Relaxed structures: amorphous SiO2/HfO2 with an oxide layer of 75% Al and 25% Ta

Each slab has the added oxide between SiO2 below and HfO2 above. Learned potentials melted, quenched and relaxed it. DFT then relaxed only its middle, for up to 12 steps.

A slab (Al6Hf24O110Si24Ta2), relaxed in r2SCAN:
166
Lattice="10.5 0 0 0 10.5 0 0 0 28" pbc="T T F"
O 0.204 5.249 5.043
O 2.096 7.242 5.177
O 9.776 2.42 5.298
O 7.091 1.838 5.444
O 10 7.893 5.399
O 7.37 8.236 5.382
O 4.869 7.239 5.512
O 8.949 10.359 5.507
Si 0.604 6.722 5.664
Si 8.625 1.405 5.93
Si 10.411 3.842 5.88
O 4.255 3.054 6.048
Si 3.409 7.758 6.021
Si 8.78 8.806 5.98
O 3.461 9.398 6.046
Si 6.324 7.329 6.234
Si 5.748 2.313 6.331
O 7.015 5.874 6.423
O 1.421 3.504 6.463
O 9.135 4.276 6.793
O 5.224 0.851 6.852
O 2.651 1.291 7.039
Si 2.862 2.906 6.97
Si 3.783 0.12 7.077
O 6.499 3.457 7.203
Si 7.624 4.631 7.247
O 0.657 6.54 7.281
O 3.221 7.095 7.499
O 8.755 1.414 7.573
O 8.639 8.682 7.629
O 6.136 8.044 7.698
Si 1.826 6.92 8.323
O 3.176 3.6 8.428
O 3.758 9.966 8.538
Si 7.291 8.768 8.588
O 7.843 4.937 8.811
O 7.026 10.352 8.836
Si 8.152 1.01 8.986
O 1.624 8.374 9.032
O 1.95 5.739 9.396
O 7.375 2.296 9.514
Si 2.86 9.241 9.667
Si 2.752 4.395 9.801
O 9.413 0.618 9.912
Si 7.579 3.808 9.986
O 7.577 8.136 10.03
O 3.771 8.199 10.529
O 1.732 3.425 10.596
O 2.236 10.364 10.694
O 3.942 4.892 10.815
O 8.922 3.901 10.856
O 6.298 3.971 10.936
O 6.185 6.44 11.382
Si 7.546 7.289 11.386
Si 9.546 0.651 11.528
Si 5.347 5.054 11.642
O 8.901 6.428 11.566
O 10.479 1.941 11.954
Si 1.025 3.192 12.03
O 10.461 9.865 12.003
O 8.031 0.51 12.072
Si 9.188 4.901 12.093
Si 1.584 10 12.143
Si 3.92 8.338 12.162
O 5.024 9.523 12.323
O 0.21 4.534 12.502
O 2.339 8.647 12.621
Al 6.668 10.032 12.58
O 7.519 8.382 12.66
O 2.25 2.988 13.076
O 4.26 7.069 13.061
O 5.17 4.742 13.258
O 8.115 4.658 13.251
O 1.83 0.463 13.415
Al 3.741 5.7 14.098
O 1.969 6.233 14.098
O 6.43 0.279 14.159
O 9.702 7.372 14.228
Al 8.051 7.917 14.336
O 9.553 1.088 14.527
Si 3.008 2.772 14.5
O 4.225 1.731 14.605
Hf 6.964 4.583 14.819
O 6.719 6.888 14.864
Ta 0.877 7.35 14.977
Hf 0.844 0.546 15.086
O 3.28 4.24 15.082
O 7.208 2.632 15.209
Al 5.02 0.339 15.257
Ta 7.888 0.936 15.351
O 8.041 9.319 15.387
O 1.431 9.111 15.537
O 1.942 2.134 15.596
Al 5.261 7.681 15.64
O 4.387 9.245 15.635
O 4.154 6.349 15.718
O 8.544 5.049 15.925
O 6.197 0.403 16.726
O 0.911 6.682 16.726
O 6.196 4.713 16.848
O 8.731 0.626 17.094
O 1.027 0.53 17.176
O 1.296 3.983 17.199
Hf 2.783 5.485 17.199
O 6.22 7.733 17.216
O 8.968 7.654 17.195
Hf 7.761 6.025 17.397
O 3.557 0.934 17.548
Al 2.328 2.375 17.466
Hf 7.864 9.304 17.508
Hf 2.65 9.525 17.492
O 3.187 7.593 17.589
O 3.695 3.541 17.714
Hf 5.304 0.575 18.605
Hf 5.382 4.144 18.583
Hf 0.003 7.472 18.628
Hf 10.215 0.771 18.695
Hf 0.024 4.076 18.706
O 9.288 5.691 18.711
O 9.323 2.524 18.753
O 4.056 5.71 18.809
Hf 4.892 7.545 18.777
O 4.1 9.426 18.935
O 9.354 9.384 18.895
O 1.367 9.118 18.993
O 1.41 2.257 19.096
O 6.191 2.328 19.075
O 1.344 5.879 19.115
O 6.572 5.88 19.148
O 6.615 9.498 19.108
O 0.171 0.589 20.768
O 5.42 0.588 20.769
O 0.171 4.088 20.765
O 5.42 4.089 20.771
O 0.17 7.594 20.767
O 5.421 7.587 20.767
O 2.699 0.593 20.962
O 7.949 0.586 20.968
O 2.699 4.091 20.964
O 7.947 4.085 20.964
O 2.698 7.594 20.96
O 7.948 7.59 20.966
Hf 1.585 5.843 21.248
Hf 1.582 9.343 21.249
Hf 1.585 2.342 21.251
Hf 6.833 2.335 21.254
Hf 6.834 5.837 21.253
Hf 6.834 9.338 21.254
Hf 4.168 0.589 22.354
Hf 9.422 0.587 22.356
Hf 4.17 4.09 22.355
Hf 9.421 4.087 22.351
Hf 4.168 7.591 22.351
Hf 9.421 7.59 22.354
O 0.216 2.341 22.724
O 5.465 2.338 22.728
O 0.217 5.842 22.721
O 5.467 5.842 22.727
O 0.212 9.343 22.723
O 5.459 9.338 22.721
O 3.023 2.342 22.78
O 8.274 2.338 22.781
O 3.024 5.843 22.775
O 8.276 5.837 22.776
O 3.018 9.342 22.779
O 8.27 9.339 22.787

A slab (Al6Hf24O110Si24Ta2), relaxed in r2SCAN:
166
Lattice="10.5 0 0 0 10.5 0 0 0 29" pbc="T T F"
O 7.592 0.254 5.427
O 5.003 0.852 5.418
O 8.409 8.034 5.433
O 2.281 0.068 5.704
O 10.147 10.115 5.653
O 7.334 5.437 5.805
O 4.732 4.597 5.867
O 6.743 2.852 5.973
Si 8.635 9.6 5.955
Si 6.46 1.243 6.088
O 2.041 4.934 6.141
Si 3.574 0.929 6.216
O 3.147 2.494 6.171
O 9.927 5.965 6.238
Si 8.407 6.592 6.263
Si 6.264 4.363 6.423
Si 3.355 4.049 6.556
Si 0.918 10.482 6.602
Si 0.693 5.272 7.009
O 0.814 1.424 7.324
O 3.515 7.458 7.503
O 8.428 9.501 7.564
O 3.861 0.274 7.692
O 6.341 0.931 7.68
O 0.218 3.897 7.673
O 7.872 6.981 7.755
O 0.94 9.397 7.806
O 5.873 8.886 7.871
O 6.105 4.55 8.054
O 3.555 4.084 8.181
O 1.153 6.205 8.236
Si 7.405 8.448 8.26
Si 5.293 10.36 8.332
Si 0.314 2.493 8.415
Si 2.522 6.977 8.534
O 9.287 2.164 8.808
Si 4.897 4.13 9.095
Si 1.034 10.381 9.272
O 1.24 1.594 9.526
O 5.273 0.114 9.932
O 5.123 2.735 9.877
O 7.455 8.481 9.885
O 2.71 6.854 10.117
O 10.147 10.158 10.107
O 4.766 5.22 10.234
O 2.209 9.688 10.161
Si 8.668 2.462 10.291
O 7.396 1.515 10.369
Si 5.822 1.483 10.62
O 8.3 4.001 10.64
O 5.081 7.693 10.891
Si 4.049 6.457 10.956
Si 6.677 7.804 11.138
O 7.283 6.309 11.274
O 9.754 1.996 11.401
Si 10.083 0.41 11.569
Si 2.333 9.957 11.77
Si 7.826 4.94 11.874
O 3.399 0.625 12.02
O 0.977 0.132 12.315
O 5.704 1.473 12.255
O 3.602 6.01 12.429
O 6.865 8.584 12.524
O 8.986 10.339 12.534
O 2.736 8.673 12.632
O 6.745 4.2 12.822
O 9.138 5.324 12.802
Si 4.481 0.896 13.144
O 0.734 6.874 13.419
Al 8.161 9.222 13.409
Si 9.817 6.342 13.824
Hf 2.674 7.099 13.764
O 4.846 10.11 14.057
O 8.839 7.681 14.166
O 3.973 1.987 14.255
Al 6.497 4.264 14.502
O 7.686 10.139 14.932
O 4.368 6.681 15.033
O 7.325 5.7 15.118
O 2.182 5.263 15.219
O 9.979 5.53 15.303
Al 5.94 10.015 15.337
O 7.728 3.204 15.436
O 0.616 10.073 15.505
O 5.069 4.065 15.579
O 2.447 8.074 15.732
Al 3.855 5.321 16.041
Hf 7.8 7.492 15.966
Hf 4.168 2.309 16.133
Al 8.511 4.722 16.1
O 6.006 8.413 16.075
O 5.896 1.099 16.213
Hf 7.982 1.314 16.269
Al 4.181 7.922 16.334
Si 0.896 0.741 16.532
O 2.216 1.683 16.632
Ta 1.055 4.761 16.669
O 9.485 8.056 16.796
O 10.012 1.566 16.887
Hf 0.877 8.457 16.882
O 2.965 3.993 17.093
O 9.766 3.989 17.09
O 4.104 9.443 17.345
O 7.969 5.959 17.424
O 3.921 6.505 17.538
O 1.189 6.342 17.596
O 8.008 10.211 17.583
O 1.088 10.258 17.845
O 7.793 2.425 18.13
O 4.665 2.444 18.335
O 1.068 3.932 18.572
Hf 9.844 2.765 18.77
Hf 2.709 2.823 19.044
Hf 2.699 6.475 19.139
O 1.432 8.265 19.103
O 6.381 8.423 19.072
Hf 4.712 9.64 19.122
Ta 7.823 9.675 19.323
O 0.977 1.68 19.449
Hf 6.319 2.647 19.407
Hf 7.722 5.966 19.366
O 6.321 4.626 19.527
O 6.272 0.497 19.604
O 3.298 0.637 19.787
O 9.027 4.461 19.807
O 3.379 4.566 19.841
O 8.804 8.016 19.839
Hf 1.195 10.185 19.801
O 9.186 0.668 19.857
O 3.847 7.947 19.892
O 2.389 2.689 21.463
O 7.638 2.692 21.474
O 2.387 6.193 21.467
O 7.634 6.195 21.48
O 2.385 9.684 21.463
O 7.633 9.688 21.476
O 4.918 2.688 21.664
O 10.165 2.69 21.668
O 4.917 6.188 21.661
O 10.163 6.19 21.668
O 4.914 9.686 21.669
O 10.161 9.685 21.672
Hf 3.805 0.937 21.946
Hf 3.803 4.438 21.946
Hf 3.8 7.936 21.949
Hf 9.053 0.938 21.958
Hf 9.051 4.439 21.961
Hf 9.047 7.938 21.962
Hf 1.143 2.686 23.052
Hf 6.388 2.687 23.058
Hf 1.138 6.187 23.054
Hf 6.382 6.187 23.061
Hf 1.141 9.684 23.053
Hf 6.386 9.686 23.061
O 2.436 0.934 23.417
O 7.683 0.94 23.429
O 2.436 4.433 23.42
O 7.683 4.435 23.435
O 2.436 7.94 23.427
O 7.683 7.942 23.441
O 5.241 0.939 23.48
O 10.496 0.938 23.481
O 5.239 4.44 23.478
O 10.495 4.44 23.482
O 5.239 7.934 23.48
O 10.494 7.935 23.485

A slab (Al6Hf24O110Si24Ta2), relaxed in r2SCAN:
166
Lattice="10.5 0 0 0 10.5 0 0 0 29" pbc="T T F"
O 1.678 7.81 5.18
O 2.26 10.498 5.412
O 1.025 2.388 5.622
O 9.948 6.637 5.645
O 1.518 5.007 5.678
O 4.038 8.484 5.832
Si 2.509 8.99 5.938
O 7.526 5.428 5.951
Si 1.042 6.544 5.961
Si 2.102 1.363 6.288
O 3.497 2.172 6.278
O 5.216 6.1 6.312
O 5.687 0.768 6.438
O 5.747 3.474 6.352
Si 0.705 3.779 6.397
O 9.637 4.157 6.371
Si 9.001 5.64 6.499
Si 6.244 4.941 6.798
Si 4.938 7.596 6.84
Si 4.978 2.168 6.892
O 6.199 8.6 7.112
O 2.074 9.091 7.49
O 1.365 6.654 7.56
Si 6.011 10.142 7.579
O 1.629 1.094 7.836
O 0.963 3.523 7.999
O 8.922 6.267 7.991
O 7.383 0.137 8.247
O 4.189 7.248 8.208
O 9.574 1.588 8.296
O 6.573 4.87 8.405
O 4.911 2.234 8.535
Si 1.471 7.997 8.486
Si 0.591 2.062 8.639
O 4.709 10.22 8.605
O 10.448 8.305 8.913
Si 8.236 1.189 9.115
Si 9.12 7.41 9.206
O 7.723 8.147 9.506
Si 5.307 1.148 9.608
Si 7.904 5.096 9.623
Si 3.723 6.992 9.742
O 6.851 1.787 9.831
O 2.329 7.848 9.831
O 8.852 3.764 9.925
O 3.232 5.458 10.084
O 0.649 2.19 10.214
O 9.066 6.189 10.279
O 8.823 0.586 10.532
O 4.916 7.538 10.629
Al 6.627 7.566 10.742
O 6.806 5.596 10.837
Si 10.2 3.349 10.891
O 4.661 1.309 11.078
O 0.798 4.501 11.142
Si 2.435 4.766 11.334
O 3.169 3.332 11.669
Si 8.783 1.079 12.076
O 9.545 2.54 12.131
Si 4.525 2.578 12.123
O 5.785 3.602 12.113
O 6.953 8.138 12.329
Si 6.598 4.966 12.394
O 2.508 5.727 12.592
O 9.635 10.394 12.791
O 7.431 1.21 12.975
O 8.03 4.752 13.054
O 5.717 6.028 13.252
Si 5.955 7.662 13.492
O 4.536 8.469 13.542
O 4.548 1.985 13.666
O 0.991 8.837 13.82
Al 1.947 5.281 14.15
Si 10.277 9.881 14.136
O 0.143 5.746 14.322
Al 9.137 4.782 14.394
Hf 2.956 8.984 14.588
Hf 6.602 1.518 14.742
O 2.468 3.733 14.667
O 9.704 3.244 14.867
O 6.66 7.849 14.948
O 2.679 0.489 14.961
O 0.141 0.704 15.045
Al 3.291 2.254 14.952
O 2.49 6.831 15.024
O 9.387 8.977 15.191
O 6.055 3.358 15.486
Hf 0.419 7.375 15.537
O 5.755 0.034 15.672
Si 9.764 1.961 15.769
O 8.122 5.379 15.76
O 8.25 1.372 15.888
O 3.938 8.507 16.305
O 1.517 9.008 16.282
Ta 6.514 4.858 16.461
Hf 5.888 8.751 16.494
O 3.501 2.074 16.699
O 5.234 6.226 16.658
Hf 1.608 0.49 16.798
O 1.27 6.084 16.95
Al 9.131 9.09 16.974
O 0.252 2.061 17.062
Hf 3.209 6.706 17.075
O 9.745 7.45 17.175
O 7.54 9.256 17.681
O 10.281 10.113 17.858
Al 4.298 1.467 18.109
O 3.082 0.14 18.245
O 6.717 4.25 18.203
O 3.253 4.961 18.198
O 6.084 1.272 18.527
O 5.179 8.719 18.624
Hf 0.425 6.465 18.732
O 2.452 7.625 18.794
O 9.674 4.954 18.919
Hf 6.54 10.034 19.404
O 4.277 2.597 19.466
O 1.575 2.802 19.648
O 9.925 7.806 19.721
Hf 3.287 9.26 19.687
Hf 6.303 3.249 19.819
Ta 3.043 4.095 19.789
Hf 10.146 9.67 19.81
Hf 10.155 3.405 19.885
O 8.275 2.788 20.052
O 1.445 5.313 20.297
O 1.492 10.206 20.303
O 8.351 10.422 20.284
O 4.891 4.823 20.37
O 4.812 10.451 20.386
O 3.132 3.958 21.941
O 6.635 3.958 21.942
O 10.135 3.96 21.944
O 3.134 9.209 21.93
O 6.632 9.211 21.931
O 10.135 9.214 21.929
O 3.133 1.235 22.125
O 6.634 1.235 22.128
O 10.134 1.239 22.126
O 3.134 6.482 22.136
O 6.635 6.483 22.134
O 10.135 6.485 22.124
Hf 1.383 0.12 22.412
Hf 4.883 0.119 22.41
Hf 8.384 0.122 22.411
Hf 1.383 5.368 22.425
Hf 4.884 5.368 22.426
Hf 8.385 5.368 22.426
Hf 3.134 2.701 23.52
Hf 6.634 2.701 23.523
Hf 10.134 2.701 23.524
Hf 3.134 7.957 23.517
Hf 6.635 7.957 23.517
Hf 10.135 7.956 23.511
O 1.384 1.551 23.943
O 4.882 1.552 23.941
O 8.384 1.552 23.945
O 1.385 3.994 23.897
O 4.883 3.994 23.895
O 8.383 3.994 23.899
O 1.379 6.807 23.947
O 4.884 6.807 23.949
O 8.388 6.808 23.946
O 1.383 9.247 23.883
O 4.882 9.248 23.884
O 8.38 9.247 23.88

A slab (Al6Hf24O110Si24Ta2), relaxed in r2SCAN:
166
Lattice="10.5 0 0 0 10.5 0 0 0 29" pbc="T T F"
O 0.426 2.668 5.298
O 3.056 2.138 5.42
O 5.72 2.302 5.363
O 8.345 2.953 5.45
O 6.562 4.777 5.928
Si 6.883 3.196 6.058
Si 4.426 1.811 6.211
Si 9.728 3.36 6.158
Si 1.737 2.535 6.254
O 10.031 4.957 6.284
O 4.343 6.039 6.253
O 3.531 8.483 6.331
O 1.696 6.511 6.432
O 4.562 0.267 6.587
Si 3.181 6.99 6.833
O 1.871 3.975 7.022
Si 5.746 5.693 6.977
Si 0.891 5.282 7.123
O 1.403 1.349 7.33
O 6.633 6.939 7.465
Si 4.098 9.515 7.454
O 4.299 2.592 7.634
O 6.863 2.815 7.653
O 9.836 2.84 7.713
O 9.449 0.381 8.188
Si 0.095 1.511 8.285
O 5.412 4.876 8.339
O 5.341 8.984 8.343
Si 5.512 3.273 8.453
O 3.284 7.019 8.467
O 7.892 8.933 8.515
O 2.936 9.624 8.605
O 0.522 5.616 8.662
Si 6.588 8.017 8.669
Si 8.318 10.306 9.185
O 6.924 0.631 9.412
Si 2.847 8.252 9.512
O 0.534 1.62 9.79
O 5.605 2.775 9.996
O 1.396 7.753 10.007
Si 0.724 6.272 10.119
O 6.474 7.465 10.161
Si 6.148 1.379 10.608
O 8.888 10.19 10.706
O 9.785 6.456 10.765
O 3.704 8.664 10.853
O 1.576 5.298 11.086
O 4.904 0.575 11.267
Si 1.127 1.423 11.252
O 2.171 0.196 11.351
O 1.985 2.727 11.519
O 7.451 1.725 11.696
Si 3.645 10.075 11.687
O 8.375 4.507 11.813
Si 6.499 7.444 11.783
Si 8.808 0.622 12.025
Si 2.228 4.21 12.063
Si 9.033 5.936 12.094
O 10.287 1.276 12.199
O 3.781 4.467 12.164
O 5.505 6.295 12.23
O 7.967 7.123 12.35
O 6.139 8.879 12.467
Al 7.563 3.335 12.757
Si 4.976 5.039 13.095
O 6.002 3.811 13.217
O 3.623 9.893 13.299
O 8.301 10.356 13.321
O 10.046 5.856 13.365
O 1.642 4.1 13.581
O 8.528 2.7 14.035
Ta 6.675 9.698 14.161
O 4.484 5.576 14.516
O 6.02 0.808 14.81
Si 3.554 9.214 14.78
Si 9.783 6.082 14.953
O 2.7 7.854 14.984
O 5.066 8.538 14.997
O 8.25 6.453 15.145
Ta 2.057 3.244 15.191
O 3.747 2.485 15.341
O 7.576 8.939 15.516
O 0.526 2.219 15.67
Al 4.621 6.841 15.675
O 0.265 7.104 15.661
Hf 9.108 2.874 15.82
Al 5.411 2.105 15.881
O 9.937 4.661 15.855
O 3.213 10.282 15.943
O 6.714 3.315 16.194
O 2.313 4.675 16.238
Al 1.817 7.289 16.451
Al 7.636 7.394 16.466
O 6.096 6.463 16.627
O 3.542 6.731 17.113
O 5.354 1.343 17.529
Hf 6.647 4.74 17.66
O 1.638 8.638 17.674
O 8.604 3.493 17.812
O 8.306 6.083 17.833
O 7.818 8.565 17.887
Hf 2.945 10.183 17.925
O 4.707 4.074 17.95
O 1.159 6.229 17.95
O 8.506 0.706 18.058
O 4.824 9.195 18.065
O 1.092 0.649 18.178
O 1.187 3.661 18.223
Hf 2.876 5.001 18.215
Hf 10.034 5.028 18.329
Hf 6.596 10.282 18.316
Al 10.036 0.081 18.772
O 3.26 1.287 19.238
Hf 4.89 2.522 19.36
O 6.249 6.479 19.391
Hf 1.429 2.231 19.537
Hf 8.318 2.367 19.526
Hf 8.046 7.446 19.511
Hf 1.229 7.689 19.463
Hf 4.666 7.725 19.47
O 6.656 3.78 19.658
O 3.037 6.496 19.671
O 9.944 6.574 19.716
O 6.537 1.226 19.76
O 10.081 9.129 19.765
O 3.083 3.722 19.935
O 2.917 9.091 19.885
O 10.055 1.38 19.979
O 9.811 3.921 19.993
O 6.537 9.036 19.98
O 1.258 2.701 21.578
O 4.761 2.701 21.575
O 8.268 2.699 21.578
O 8.263 7.948 21.57
O 1.258 7.953 21.567
O 4.759 7.953 21.568
O 1.256 5.227 21.77
O 4.758 5.226 21.771
O 8.261 5.225 21.77
O 1.258 10.48 21.762
O 4.762 10.479 21.764
O 8.261 10.476 21.759
Hf 3.008 9.365 22.048
Hf 10.009 9.359 22.047
Hf 3.006 4.112 22.06
Hf 6.509 4.114 22.062
Hf 10.008 4.109 22.065
Hf 6.51 9.363 22.051
Hf 1.258 1.444 23.157
Hf 4.761 1.448 23.157
Hf 8.262 1.441 23.157
Hf 1.257 6.7 23.154
Hf 4.756 6.702 23.154
Hf 8.259 6.699 23.156
O 3.01 2.739 23.532
O 6.508 2.74 23.531
O 10.01 2.736 23.54
O 3.005 7.993 23.52
O 6.505 7.994 23.526
O 10.009 7.991 23.526
O 3.009 0.298 23.576
O 6.513 0.298 23.58
O 10.007 0.293 23.578
O 10.006 5.55 23.587
O 3.006 5.551 23.584
O 6.508 5.554 23.584

A slab (Al6Hf24O110Si24Ta2), relaxed in r2SCAN:
166
Lattice="10.5 0 0 0 10.5 0 0 0 29" pbc="T T F"
O 8.34 2.939 5.254
O 9.342 5.638 5.494
O 2.795 9.296 5.684
O 4.373 0.968 5.842
O 0.24 7.899 5.818
O 0.444 3.66 5.852
Si 9.357 4.074 5.94
O 2.63 5.498 5.959
O 7.881 7.636 6.215
O 5.598 9.187 6.264
O 5.832 3.13 6.383
Si 9.432 7.019 6.361
Si 4.148 9.952 6.39
O 2.979 3.093 6.459
Si 1.805 4.212 6.584
O 5.072 6.774 6.552
Si 1.552 8.604 6.557
Si 4.413 2.364 6.691
Si 7.42 2.819 6.662
Si 6.339 7.835 6.829
Si 3.541 6.37 7.007
O 8.438 3.956 7.338
O 2.469 7.542 7.422
O 0.802 9.751 7.421
O 7.462 1.465 7.596
O 9.897 6.681 7.901
O 1.189 4.68 8.041
O 3.784 10.035 7.982
O 4.423 2.023 8.279
O 3.766 5.393 8.282
O 6.7 7.83 8.406
O 9.77 1.144 8.646
Si 0.62 0.262 8.66
O 1.883 1.278 8.66
Si 3.447 0.871 8.844
Si 0.252 5.694 8.902
Si 8.202 1.289 9.05
O 7.335 0.172 9.882
Si 4.154 5.389 9.871
O 7.753 6.195 9.909
O 0.975 6.752 9.882
Si 6.6 7.291 9.891
O 9.895 4.906 10.041
O 5.217 6.552 10.131
O 0.915 9.944 10.073
O 8.368 2.462 10.16
O 3.938 0.616 10.288
O 4.665 3.901 10.309
O 3.015 5.8 10.917
Si 8.767 5.613 10.981
O 6.783 8.422 11.006
Si 1.675 6.592 11.337
Si 6.874 10.001 11.34
Si 7.944 2.855 11.647
Si 1.342 9.689 11.648
Si 4.996 3.326 11.798
O 8.056 4.425 11.793
Si 4.032 0.602 11.866
O 6.399 2.495 11.852
O 1.676 8.109 11.882
O 5.453 10.369 12.073
O 8.971 6.685 12.163
O 2.7 10.347 12.309
O 3.989 2.167 12.362
O 7.961 10.33 12.444
O 0.191 10.337 12.519
O 1.153 5.633 12.553
O 5.04 4.62 12.735
O 8.866 2.363 12.971
Al 9.309 0.542 13.178
Al 8.195 6.582 13.708
O 7.619 4.944 14.321
Hf 1.645 4.972 14.336
O 6.616 7.245 14.337
Al 8.591 3.472 14.515
Hf 5.527 5.333 14.476
O 3.479 6.005 14.626
O 2.456 3.281 14.824
O 9.398 7.145 14.847
O 9.654 0.519 14.912
O 10.107 4.447 14.967
O 3.851 0.502 15.259
O 5.352 3.561 15.292
O 7.693 2.259 15.439
O 7.07 10.001 15.539
Hf 3.912 2.459 15.815
O 2.265 8.734 15.908
O 1.325 6.112 16.009
O 1.563 0.739 16.249
Si 7.124 0.975 16.218
Hf 6.599 8.174 16.153
Si 2.825 10.201 16.172
Ta 9.885 6.084 16.28
Hf 3.339 7.11 16.331
O 5.32 6.131 16.475
Ta 10.233 0.86 16.596
O 4.769 8.664 16.802
O 10.295 2.622 17.008
O 8.103 7.143 17.048
O 5.707 1.141 17.053
O 8.324 0.731 17.386
O 3.786 3.397 17.633
O 9.066 4.852 17.561
O 3.177 10.381 17.827
O 10.416 7.004 17.951
O 3.294 6.518 18.229
O 10.444 10.14 18.25
Hf 5.276 5.059 18.273
O 6.851 9.256 18.394
Hf 5.164 10.323 18.548
Al 0.109 8.465 18.736
Hf 10.15 3.517 18.806
O 6.617 3.707 18.779
O 1.318 4.44 19.001
Hf 8.335 6.485 18.992
O 6.425 6.401 19.091
Hf 8.245 10.354 19.246
O 1.254 1.837 19.398
Hf 2.828 3.276 19.369
Hf 2.149 0.098 19.549
O 1.58 8.543 19.62
O 6.574 1.006 19.661
Al 2.951 7.395 19.669
O 3.854 1.307 19.825
O 9.001 1.869 19.772
O 9.158 8.455 19.786
Al 7.29 2.623 19.892
O 4.107 4.8 19.939
O 4.122 8.738 19.879
O 9.224 4.932 19.973
O 2.779 3.278 21.518
O 8.03 3.278 21.508
O 2.78 6.777 21.519
O 8.031 6.777 21.508
O 2.779 10.28 21.519
O 8.03 10.279 21.509
O 0.057 3.275 21.709
O 5.305 3.273 21.713
O 0.058 6.775 21.706
O 5.305 6.773 21.712
O 0.056 10.273 21.71
O 5.305 10.274 21.713
Hf 4.192 1.524 22.005
Hf 9.444 1.524 21.993
Hf 4.192 5.023 22.005
Hf 9.444 5.024 21.993
Hf 4.193 8.523 22.004
Hf 9.444 8.523 21.993
Hf 1.527 3.273 23.101
Hf 6.781 3.273 23.095
Hf 1.526 6.773 23.1
Hf 6.781 6.772 23.094
Hf 1.527 10.273 23.101
Hf 6.781 10.272 23.095
O 0.38 1.524 23.521
O 2.821 1.527 23.478
O 5.634 1.523 23.526
O 8.074 1.526 23.465
O 0.38 5.025 23.523
O 2.821 5.024 23.477
O 5.634 5.023 23.526
O 8.074 5.026 23.463
O 0.38 8.522 23.523
O 2.822 8.526 23.475
O 5.633 8.522 23.526
O 8.073 8.525 23.463
